Relaxed crystal structures

Pb2ScSbO6 (Fm-3m), relaxed in HSE06:
{"group": "Fm-3m", "cell": {"a": 8.091}, "sites": [["Pb", "8c", 0.25, 0.25, 0.25], ["Sc", "4a", 0, 0, 0], ["Sb", "4b", 0.5, 0.5, 0.5], ["O", "24e", 0.2568, 0, 0]]}

Ba2BiSbO6 (Fm-3m), relaxed in HSE06:
{"group": "Fm-3m", "cell": {"a": 8.562}, "sites": [["Ba", "8c", 0.25, 0.25, 0.25], ["Bi", "4a", 0, 0, 0], ["Sb", "4b", 0.5, 0.5, 0.5], ["O", "24e", 0.2679, 0, 0]]}

BaSbO3 (R-3), relaxed in HSE06:
{"group": "R-3", "cell": {"a": 5.996, "c": 14.621}, "sites": [["Ba", "6c", 0, 0, 0.2502], ["Sb", "3a", 0, 0, 0], ["Sb", "3b", 0, 0, 0.5], ["O", "18f", 0.0202, 0.4799, 0.2455]]}

Pb2ScSbO6 (R3), relaxed in HSE06:
{"group": "R3", "cell": {"a": 5.735, "c": 14.179}, "sites": [["Pb", "3a", 0, 0, 0.272], ["Pb", "3a", 0, 0, 0.7737], ["Sc", "3a", 0, 0, 0.0053], ["Sb", "3a", 0, 0, 0.5005], ["O", "9b", 0.2014, 0.3539, 0.0786], ["O", "9b", 0.8103, 0.6686, 0.9066]]}

Sr2BiSbO6 (R-3), relaxed in HSE06:
{"group": "R-3", "cell": {"a": 5.988, "c": 14.233}, "sites": [["Sr", "6c", 0, 0, 0.2598], ["Bi", "3a", 0, 0, 0], ["Sb", "3b", 0, 0, 0.5], ["O", "18f", 0.2699, 0.3693, 0.0856]]}

Pb2AlSbO6 (R3m), relaxed in HSE06:
{"group": "R3m", "cell": {"a": 5.532, "c": 13.564}, "sites": [["Pb", "3a", 0, 0, 0], ["Pb", "3a", 0, 0, 0.4998], ["Al", "3a", 0, 0, 0.2442], ["Sb", "3a", 0, 0, 0.7432], ["O", "9b", 0.1667, 0.8333, 0.3225], ["O", "9b", 0.1704, 0.8296, 0.8244]]}

Pb2ScSbO6 (R3), relaxed in HSE06:
{"group": "R3", "cell": {"a": 5.377, "c": 22.886}, "sites": [["Pb", "3a", 0, 0, 0.12], ["Pb", "3a", 0, 0, 0.9259], ["Sc", "3a", 0, 0, 0.3563], ["Sb", "3a", 0, 0, 0.6896], ["O", "9b", 0.3696, 0.0166, 0.071], ["O", "9b", 0.6468, 0.0164, 0.975]]}

Pb2ScSbO6 (P312), relaxed in HSE06:
{"group": "P312", "cell": {"a": 5.374, "c": 9.33}, "sites": [["Pb", "2g", 0, 0, 0.2381], ["Sc", "1c", "1/3", "2/3", 0], ["Sb", "1e", "2/3", "1/3", 0], ["O", "6l", 0.3693, 0.0165, 0.1177]]}
